Relaxed crystal structures

Ru2WSi (I4/mmm), relaxed in r2SCAN:
{"group": "I4/mmm", "cell": {"a": 4.414, "c": 5.708}, "sites": [["Ru", "4d", 0, 0.5, 0.25], ["W", "2a", 0, 0, 0], ["Si", "2b", 0, 0, 0.5]]}

WRu2 (Cmcm), relaxed in r2SCAN:
{"group": "Cmcm", "cell": {"a": 8.282, "b": 4.749, "c": 4.363}, "sites": [["W", "4c", 0, 0.3214, 0.25], ["Ru", "8g", 0.3313, 0.331, 0.25]]}

WRu2 (Cmcm), no spin, relaxed in r2SCAN:
{"group": "Cmcm", "cell": {"a": 5.534, "b": 9.424, "c": 13.153}, "sites": [["W", "4c", 0, 0.334, 0.25], ["W", "4c", 0, 0.841, 0.25], ["Ru", "8g", 0.2503, 0.0939, 0.25], ["W", "8f", 0, 0.3391, 0.5758], ["Ru", "8f", 0, 0.8333, 0.5836], ["Ru", "16h", 0.247, 0.085, 0.5849]]}
